Relaxed structures: Ag(111) on BiOCl(001) (matlockite structure)

The metal film is strained to fit the substrate, and the learned potential PET-MAD placed it. DFT then relaxed the substrate's upper half and the film's two nearest planes, with the rest of the film rigid.

The substrate's slab alone (24 Bi, 24 Cl and 24 O atoms), relaxed in r2SCAN+rVV10:
72
Lattice="3.8868 7.7737 0 -7.7737 7.7737 0 0 0 33.557" pbc="T T F"
Cl -1.946 3.884 5.5
Cl 1.941 3.884 5.5
Cl -5.833 7.771 5.5
Cl -1.946 7.771 5.5
Cl 1.941 7.771 5.5
Cl -1.946 11.658 5.5
Bi -0.002 1.941 6.869
Bi -3.889 5.828 6.869
Bi -0.002 5.828 6.869
Bi -3.889 9.715 6.869
Bi -0.002 9.715 6.869
Bi -3.889 13.602 6.869
O -0.002 3.884 8.122
O -1.945 5.828 8.122
O 1.942 5.828 8.122
O -3.888 7.771 8.122
O -0.002 7.771 8.122
O 3.885 7.771 8.122
O -5.832 9.715 8.122
O -1.945 9.715 8.122
O 1.942 9.715 8.122
O -3.888 11.658 8.122
O -0.002 11.658 8.122
O -1.945 13.602 8.122
Bi -1.946 3.884 9.376
Bi 1.941 3.884 9.376
Bi -5.833 7.771 9.376
Bi -1.946 7.771 9.376
Bi 1.941 7.771 9.376
Bi -1.946 11.658 9.376
Cl 0 1.943 10.712
Cl -3.887 5.83 10.712
Cl 0 5.83 10.712
Cl -3.887 9.717 10.712
Cl 0 9.717 10.712
Cl -3.887 13.604 10.712
Cl -1.943 3.887 12.913
Cl 1.943 3.887 12.913
Cl -5.83 7.774 12.913
Cl -1.943 7.774 12.913
Cl 1.943 7.774 12.913
Cl -1.943 11.661 12.913
Bi -0.001 1.941 14.247
Bi -3.888 5.828 14.247
Bi -0.001 5.828 14.247
Bi -3.888 9.715 14.247
Bi -0.001 9.715 14.247
Bi -3.888 13.601 14.247
O -0.001 3.885 15.5
O -1.945 5.828 15.5
O 1.942 5.828 15.5
O -3.888 7.772 15.5
O -0.001 7.772 15.5
O 3.886 7.772 15.5
O -5.832 9.715 15.5
O -1.945 9.715 15.5
O 1.942 9.715 15.5
O -3.888 11.659 15.5
O -0.001 11.659 15.5
O -1.945 13.602 15.5
Bi -1.945 3.885 16.752
Bi 1.942 3.885 16.752
Bi -5.832 7.771 16.752
Bi -1.945 7.771 16.752
Bi 1.942 7.771 16.752
Bi -1.945 11.658 16.752
Cl -0.001 1.941 18.121
Cl -3.888 5.828 18.121
Cl -0.001 5.828 18.121
Cl -3.888 9.715 18.121
Cl -0.001 9.715 18.121
Cl -3.888 13.602 18.121

The strained film alone (48 Ag atoms), relaxed in r2SCAN+rVV10:
48
Lattice="3.8868 7.7737 0 -7.7737 7.7737 0 0 0 33.557" pbc="T T F"
Ag 0.067 0.356 20.484
Ag -1.553 2.947 20.484
Ag 1.362 2.947 20.484
Ag -3.172 5.538 20.484
Ag -0.257 5.538 20.484
Ag 2.658 5.538 20.484
Ag -4.792 8.13 20.484
Ag -1.877 8.13 20.484
Ag 1.038 8.13 20.484
Ag -3.496 10.721 20.484
Ag -0.581 10.721 20.484
Ag -2.201 13.312 20.484
Ag -0.119 2.042 22.775
Ag -1.738 4.634 22.775
Ag 1.177 4.634 22.775
Ag -6.273 7.225 22.775
Ag -3.358 7.225 22.775
Ag -0.443 7.225 22.775
Ag 2.472 7.225 22.775
Ag -4.978 9.816 22.775
Ag -2.062 9.816 22.775
Ag 0.853 9.816 22.775
Ag -3.682 12.407 22.775
Ag -0.767 12.407 22.775
Ag -3.213 3.721 25.059
Ag -0.297 3.721 25.059
Ag -4.832 6.312 25.059
Ag -1.917 6.312 25.059
Ag 0.998 6.312 25.059
Ag -6.452 8.904 25.059
Ag -3.536 8.904 25.059
Ag -0.621 8.904 25.059
Ag 2.294 8.904 25.059
Ag -5.156 11.495 25.059
Ag -2.241 11.495 25.059
Ag -3.86 14.086 25.059
Ag -0.081 0.266 27.412
Ag -1.701 2.858 27.412
Ag 1.214 2.858 27.412
Ag -3.32 5.449 27.412
Ag -0.405 5.449 27.412
Ag 2.51 5.449 27.412
Ag -4.94 8.04 27.412
Ag -2.025 8.04 27.412
Ag 0.89 8.04 27.412
Ag -3.644 10.631 27.412
Ag -0.729 10.631 27.412
Ag -2.349 13.222 27.412
